Relaxed structures: R-3m PtCoO2(0001) on I4/mmm In(101)

4 cells of PtCoO2(0001) on 3 of In(101), with [11-20] along [1-3-1]; the film is strained by +2.4% and +1.7% in the plane and −0.6% along its normal. The learned potential PET-MAD placed the film on the substrate, for up to three pairs of terminations. DFT then relaxed up to 6 Å on each side of the interface, with the rest of the substrate held and the rest of the film rigid, and the same atoms of each slab alone.

The interface (8 Co, 15 In, 16 O and 8 Pt atoms), relaxed in r2SCAN+rVV10:
47
Lattice="4.9605 2.8819 0 -4.9605 2.8819 0 0 0 36" pbc="T T F"
In -1.653 1.05 6.571
In 1.653 1.05 6.571
In 0 3.932 6.571
In 0 0.064 9.279
In -1.653 2.946 9.279
In 1.654 2.946 9.279
In -3.307 1.969 11.91
In 0 1.969 11.91
In 3.307 1.969 11.91
In 0.01 3.817 14.433
In -3.297 3.821 14.689
In 3.312 3.82 14.688
In -0.02 3.931 17.259
In -1.685 1.031 17.616
In 1.633 1.032 17.615
Pt -0.03 1.016 19.735
Pt -2.51 2.461 19.73
Pt 2.444 2.464 19.73
Pt -0.036 3.902 19.777
O -0.037 1.014 21.867
O -2.514 2.454 21.866
O 2.446 2.458 21.866
O -0.036 3.896 21.884
Co 1.62 1.014 22.8
Co -0.86 2.455 22.803
Co 4.1 2.455 22.803
Co 1.621 3.896 22.803
O -1.684 1.014 23.746
O -4.164 2.456 23.747
O 0.797 2.454 23.747
O -1.686 3.896 23.747
Pt -1.685 1.014 25.745
Pt -4.165 2.455 25.745
Pt 0.796 2.455 25.745
Pt -1.685 3.896 25.745
O -1.687 1.014 27.716
O -4.167 2.454 27.716
O 0.794 2.454 27.716
O -1.687 3.895 27.716
Co -0.03 1.015 28.69
Co -2.51 2.456 28.69
Co 2.451 2.456 28.69
Co -0.03 3.897 28.69
O 1.626 1.016 29.538
O -0.854 2.457 29.538
O 4.106 2.457 29.538
O 1.626 3.898 29.538

The strained slab of R-3m PtCoO2(0001) alone (8 Co, 16 O and 8 Pt atoms), relaxed in r2SCAN+rVV10:
32
Lattice="4.9605 2.8819 0 -4.9605 2.8819 0 0 0 23.04" pbc="T T F"
Pt -0.037 1.004 6.68
Pt -2.517 2.445 6.681
Pt 2.444 2.445 6.68
Pt -0.037 3.886 6.68
O -0.037 1.004 8.703
O -2.517 2.444 8.703
O 2.444 2.445 8.703
O -0.036 3.886 8.703
Co 1.619 1.004 9.644
Co -0.861 2.445 9.644
Co 4.099 2.445 9.645
Co 1.619 3.885 9.645
O -1.685 1.004 10.593
O -4.165 2.445 10.593
O 0.795 2.444 10.593
O -1.685 3.885 10.593
Pt -1.687 1.004 12.593
Pt -4.167 2.445 12.593
Pt 0.793 2.445 12.593
Pt -1.687 3.886 12.593
O -1.689 1.003 14.564
O -4.17 2.444 14.564
O 0.791 2.444 14.564
O -1.689 3.885 14.564
Co -0.032 1.005 15.538
Co -2.512 2.446 15.538
Co 2.448 2.446 15.538
Co -0.032 3.887 15.538
O 1.623 1.006 16.386
O -0.857 2.447 16.386
O 4.104 2.447 16.386
O 1.623 3.888 16.386
